Relaxed structures: LaAuGa2Al4

In LaAuGa2Al4, one Ga atom in 8 was replaced by Cd or Hg. All runs used one cell of 32 atoms, in which the atoms and the lattice relaxed.

LaAuGa2Al4 (P4/mmm), relaxed in r2SCAN+SOC:
{"group": "P4/mmm", "cell": {"a": 4.357, "c": 8.145}, "sites": [["Al", "4i", 0, 0.5, 0.3254], ["Au", "1b", 0, 0, 0.5], ["Ga", "2h", 0.5, 0.5, 0.1502], ["La", "1a", 0, 0, 0]]}

LaAuGa2Al4 (P4/mmm), relaxed in HSE06:
{"group": "P4/mmm", "cell": {"a": 4.377, "c": 8.135}, "sites": [["Al", "4i", 0, 0.5, 0.3256], ["Au", "1b", 0, 0, 0.5], ["Ga", "2h", 0.5, 0.5, 0.1505], ["La", "1a", 0, 0, 0]]}

LaAuGa2Al4 (P4/mmm), relaxed in HSEsol:
{"group": "P4/mmm", "cell": {"a": 4.339, "c": 8.088}, "sites": [["Al", "4i", 0, 0.5, 0.325], ["Au", "1b", 0, 0, 0.5], ["Ga", "2h", 0.5, 0.5, 0.1497], ["La", "1a", 0, 0, 0]]}

Cd substituting for Ga in LaAuGa2Al4 (P4/mmm), 1 in 8, relaxed in r2SCAN:
{"group": "I4mm", "cell": {"a": 8.726, "c": 16.458}, "sites": [["Al", "8d", 0, 0.2483, 0.0873], ["Al", "8d", 0, 0.2503, 0.5871], ["Al", "8d", 0, 0.2506, 0.9127], ["Al", "8d", 0, 0.255, 0.4139], ["Au", "8c", 0.2493, 0.2493, 0.0006], ["Cd", "2a", 0, 0, 0.3259], ["Ga", "2a", 0, 0, 0.1726], ["Ga", "2a", 0, 0, 0.675], ["Ga", "2a", 0, 0, 0.8249], ["Ga", "4b", 0, 0.5, 0.1746], ["Ga", "4b", 0, 0.5, 0.3244], ["La", "8c", 0.2488, 0.2488, 0.7492]]}

Cd substituting for Ga in LaAuGa2Al4 (P4/mmm), 1 in 8, relaxed in PBEsol:
{"group": "I4mm", "cell": {"a": 8.703, "c": 16.302}, "sites": [["Al", "8d", 0, 0.2485, 0.0879], ["Al", "8d", 0, 0.2503, 0.5877], ["Al", "8d", 0, 0.2505, 0.9121], ["Al", "8d", 0, 0.2551, 0.4135], ["Au", "8c", 0.2494, 0.2494, 0.0006], ["Cd", "2a", 0, 0, 0.326], ["Ga", "2a", 0, 0, 0.173], ["Ga", "2a", 0, 0, 0.6753], ["Ga", "2a", 0, 0, 0.8246], ["Ga", "4b", 0, 0.5, 0.1749], ["Ga", "4b", 0, 0.5, 0.324], ["La", "8c", 0.2487, 0.2487, 0.749]]}

Cd substituting for Ga in LaAuGa2Al4 (P4/mmm), 1 in 8, relaxed in r2SCAN+SOC:
{"group": "I4mm", "cell": {"a": 8.713, "c": 16.458}, "sites": [["Al", "8d", 0, 0.2484, 0.0871], ["Al", "8d", 0, 0.2504, 0.587], ["Al", "8d", 0, 0.2505, 0.9129], ["Al", "8d", 0, 0.2547, 0.4141], ["Au", "8c", 0.2493, 0.2493, 0.0007], ["Cd", "2a", 0, 0, 0.3258], ["Ga", "2a", 0, 0, 0.1725], ["Ga", "2a", 0, 0, 0.6749], ["Ga", "2a", 0, 0, 0.8247], ["Ga", "4b", 0, 0.5, 0.1749], ["Ga", "4b", 0, 0.5, 0.3246], ["La", "8c", 0.2488, 0.2488, 0.7489]]}

Cd substituting for Ga in LaAuGa2Al4 (P4/mmm), 1 in 8, relaxed in HSE06:
{"group": "I4mm", "cell": {"a": 8.746, "c": 16.45}, "sites": [["Al", "8d", 0, 0.2482, 0.0871], ["Al", "8d", 0, 0.2503, 0.5869], ["Al", "8d", 0, 0.2507, 0.913], ["Al", "8d", 0, 0.2549, 0.4141], ["Au", "8c", 0.2494, 0.2494, 0.0007], ["Cd", "2a", 0, 0, 0.326], ["Ga", "2a", 0, 0, 0.1726], ["Ga", "2a", 0, 0, 0.675], ["Ga", "2a", 0, 0, 0.8251], ["Ga", "4b", 0, 0.5, 0.1745], ["Ga", "4b", 0, 0.5, 0.3246], ["La", "8c", 0.2488, 0.2488, 0.749]]}

Hg substituting for Ga in LaAuGa2Al4 (P4/mmm), 1 in 8, relaxed in r2SCAN:
{"group": "I4mm", "cell": {"a": 8.723, "c": 16.449}, "sites": [["Al", "8d", 0, 0.2483, 0.0875], ["Al", "8d", 0, 0.2502, 0.9124], ["Al", "8d", 0, 0.2505, 0.5871], ["Al", "8d", 0, 0.2547, 0.4141], ["Au", "8c", 0.2492, 0.2492, 0.0006], ["Ga", "2a", 0, 0, 0.1736], ["Ga", "2a", 0, 0, 0.6745], ["Ga", "2a", 0, 0, 0.8243], ["Ga", "4b", 0, 0.5, 0.1749], ["Ga", "4b", 0, 0.5, 0.3246], ["Hg", "2a", 0, 0, 0.3284], ["La", "8c", 0.2491, 0.2491, 0.7484]]}

Hg substituting for Ga in LaAuGa2Al4 (P4/mmm), 1 in 8, relaxed in PBEsol:
{"group": "I4mm", "cell": {"a": 8.703, "c": 16.289}, "sites": [["Al", "8d", 0, 0.2485, 0.088], ["Al", "8d", 0, 0.2499, 0.9118], ["Al", "8d", 0, 0.2504, 0.5877], ["Al", "8d", 0, 0.2549, 0.4136], ["Au", "8c", 0.2493, 0.2493, 0.0006], ["Ga", "2a", 0, 0, 0.1737], ["Ga", "2a", 0, 0, 0.6748], ["Ga", "2a", 0, 0, 0.824], ["Ga", "4b", 0, 0.5, 0.1751], ["Ga", "4b", 0, 0.5, 0.3242], ["Hg", "2a", 0, 0, 0.3282], ["La", "8c", 0.2489, 0.2489, 0.7486]]}

Hg substituting for Ga in LaAuGa2Al4 (P4/mmm), 1 in 8, relaxed in r2SCAN+SOC:
{"group": "I4mm", "cell": {"a": 8.708, "c": 16.441}, "sites": [["Al", "8d", 0, 0.2483, 0.0873], ["Al", "8d", 0, 0.2501, 0.9126], ["Al", "8d", 0, 0.2506, 0.587], ["Al", "8d", 0, 0.2538, 0.4141], ["Au", "8c", 0.2493, 0.2493, 0.0006], ["Ga", "2a", 0, 0, 0.1737], ["Ga", "2a", 0, 0, 0.6745], ["Ga", "2a", 0, 0, 0.8243], ["Ga", "4b", 0, 0.5, 0.1751], ["Ga", "4b", 0, 0.5, 0.3248], ["Hg", "2a", 0, 0, 0.3283], ["La", "8c", 0.2491, 0.2491, 0.7483]]}

Hg substituting for Ga in LaAuGa2Al4 (P4/mmm), 1 in 8, relaxed in HSE06:
{"group": "I4mm", "cell": {"a": 8.74, "c": 16.441}, "sites": [["Al", "8d", 0, 0.248, 0.0872], ["Al", "8d", 0, 0.2503, 0.9127], ["Al", "8d", 0, 0.2504, 0.5868], ["Al", "8d", 0, 0.2544, 0.4141], ["Au", "8c", 0.2493, 0.2493, 0.0006], ["Ga", "2a", 0, 0, 0.1738], ["Ga", "2a", 0, 0, 0.6746], ["Ga", "2a", 0, 0, 0.8246], ["Ga", "4b", 0, 0.5, 0.1747], ["Ga", "4b", 0, 0.5, 0.3246], ["Hg", "2a", 0, 0, 0.3284], ["La", "8c", 0.2491, 0.2491, 0.7485]]}

Hg substituting for Ga in LaAuGa2Al4 (P4/mmm), 1 in 8, relaxed in HSEsol:
{"group": "I4mm", "cell": {"a": 8.667, "c": 16.343}, "sites": [["Al", "8d", 0, 0.2482, 0.0876], ["Al", "8d", 0, 0.2503, 0.5871], ["Al", "8d", 0, 0.2503, 0.9124], ["Al", "8d", 0, 0.2542, 0.4138], ["Au", "8c", 0.2492, 0.2492, 0.0007], ["Ga", "2a", 0, 0, 0.1741], ["Ga", "2a", 0, 0, 0.675], ["Ga", "2a", 0, 0, 0.8242], ["Ga", "4b", 0, 0.5, 0.1751], ["Ga", "4b", 0, 0.5, 0.3242], ["Hg", "2a", 0, 0, 0.328], ["La", "8c", 0.249, 0.249, 0.7484]]}
